Relaxed structures from a DFT study of the aqueous equilibrium [Cu(HSO4)(H2O)5]⁺ ⇌ [Cu(SO4)(H2O)5] + H⁺; ligand, in any protonation state: sulfate

They can include metastable forms and fragments. Learned potentials proposed many of the starting structures.

A dissolved species (1 Cu, 11 H, 9 O and 1 S atoms, charge +1, doublet), relaxed in B3LYP-D4 in a continuum of water:
22
pbc="F F F"
Cu 0.516 0.231 -0.127
O 0.044 -0.933 1.445
S -1.335 -1.255 1.92
O -2.129 -0.035 2.032
O -1.981 -2.139 0.779
O -1.318 -2.099 3.085
O 2.341 1.063 0.968
O 1.003 1.292 -1.79
O -1.409 -0.692 -1.337
O 1.571 -1.321 -0.859
O -0.668 1.701 0.549
H -1.883 -1.665 -0.108
H 2.174 1.939 1.352
H 3.126 1.184 0.41
H 1.212 2.223 -1.603
H 0.278 1.313 -2.439
H -2.089 -0.057 -1.614
H -1.172 -1.189 -2.137
H 1.833 -1.955 -0.17
H 2.392 -1.067 -1.315
H -1.138 2.169 -0.161
H -1.363 1.292 1.121

A dissolved species (1 Cu, 9 H, 8 O and 1 S atoms, charge +1, doublet), relaxed in B3LYP-D4 in a continuum of water:
19
pbc="F F F"
Cu 0.37 0.483 -0.691
O -0.092 1.442 0.987
S -0.128 0.836 2.356
O -1.321 -0.202 2.323
O -0.494 1.801 3.355
O 1.1 0.091 2.609
O 0.973 -0.112 -2.498
O -1.132 1.466 -1.553
O 2.076 -0.16 0.097
O -0.861 -1.368 -0.015
H -1.581 1.009 -2.286
H 1.967 -0.208 1.079
H 1.62 -0.839 -2.496
H -0.381 -2.213 -0.011
H 2.351 -1.046 -0.195
H -1.83 1.722 -0.925
H -1.661 -1.523 -0.544
H 0.262 -0.393 -3.101
H -1.239 -0.787 1.509

A dissolved species (1 Cu, 11 H, 9 O and 1 S atoms, charge +1, doublet), relaxed in B3LYP-D4 in a continuum of water:
22
pbc="F F F"
Cu -0.246 -0.28 -0.389
O 0.107 1.692 -0.207
S 0.326 2.437 1.069
O -0.709 2.095 2.04
O 1.705 1.908 1.636
O 0.528 3.843 0.842
O -1.728 -0.18 0.957
O 1.324 -0.369 -1.649
O 1.351 -0.688 1.416
O -0.509 -2.291 -0.515
O -1.712 0.078 -2.109
H 1.692 0.9 1.661
H -1.776 -0.965 1.529
H -1.555 0.59 1.552
H 1.213 -0.992 -2.387
H 1.529 0.491 -2.055
H 2.13 -1.193 1.128
H 1.016 -1.15 2.202
H 0.325 -2.791 -0.486
H -0.945 -2.56 -1.342
H -2.608 -0.252 -1.937
H -1.458 -0.322 -2.955

A dissolved species (1 Cu, 11 H, 9 O and 1 S atoms, charge +1, doublet), relaxed in B3LYP-D4 in a continuum of water:
22
pbc="F F F"
Cu 0.29 -0.432 -0.141
O 0.846 1.376 0.549
S 0.058 2.641 0.452
O -1.204 2.427 1.381
O -0.426 2.834 -0.911
O 0.761 3.758 1.028
O -0.144 0.341 -1.939
O 0.624 -1.154 1.708
O -0.364 -2.245 -0.78
O -1.993 0.047 0.594
O 2.428 -0.901 -0.812
H -1.65 1.552 1.145
H -0.342 1.302 -1.824
H -0.935 -0.058 -2.341
H 1.236 -0.598 2.22
H 1.003 -2.05 1.725
H 0.365 -2.855 -0.989
H -0.915 -2.712 -0.128
H -2.68 0.025 -0.092
H -2.304 -0.549 1.295
H 2.839 -1.665 -0.378
H 2.506 -1.083 -1.762

A dissolved species with 12 outer waters (1 Cu, 35 H, 21 O and 1 S atoms, charge +1, doublet), relaxed in B3LYP-D4 in a continuum of water:
58
pbc="F F F"
Cu 0.184 -0.439 -0.524
O -0.738 -1.867 0.591
S -2.188 -2.176 0.686
O -2.942 -0.956 1.011
O -2.641 -2.632 -0.741
O -2.448 -3.287 1.567
O 1.931 -0.061 1.013
O 1.135 0.876 -1.684
O -1.535 -0.967 -2.259
O 1.361 -1.9 -1.28
O -1.09 0.899 0.266
H -2.286 -1.959 -1.45
H 1.97 0.843 1.399
H 1.842 -0.7 1.759
H 1.155 1.809 -1.349
H 0.86 0.912 -2.638
H -1.898 -0.127 -2.631
H -0.966 -1.369 -2.962
H 1.395 -2.655 -0.623
H 2.293 -1.553 -1.284
H -1.316 1.695 -0.294
H -1.93 0.437 0.491
O 1.808 2.571 1.871
H 2.425 3.013 2.473
H 0.976 2.396 2.39
O 0.356 0.887 -4.265
H -0.577 1.174 -4.121
H 0.755 1.534 -4.866
O -0.545 1.818 2.89
H -0.451 0.988 3.41
H -0.789 1.508 1.992
O 1.174 3.373 -0.641
H 1.442 3.2 0.298
H 1.803 4.021 -0.993
O -2.133 1.47 -3.311
H -2.943 1.744 -3.766
H -1.964 2.143 -2.608
O -0.496 -0.663 4.196
H -0.324 -0.647 5.149
H -1.478 -0.775 4.107
O 3.811 -0.868 -0.781
H 4.081 -0.133 -1.352
H 3.282 -0.452 -0.056
O -3.192 -0.786 3.808
H -3.226 -0.758 2.828
H -3.578 0.055 4.096
O 1.473 -2.03 2.864
H 2.146 -2.211 3.537
H 0.707 -1.639 3.355
O 0.386 -1.904 -3.947
H 0.893 -2.019 -3.117
H 0.548 -0.973 -4.21
O -1.46 3.086 -1.2
H -0.531 3.39 -1.045
H -2.039 3.771 -0.833
O 1.563 -3.756 0.647
H 2.449 -4.149 0.678
H 1.501 -3.202 1.459
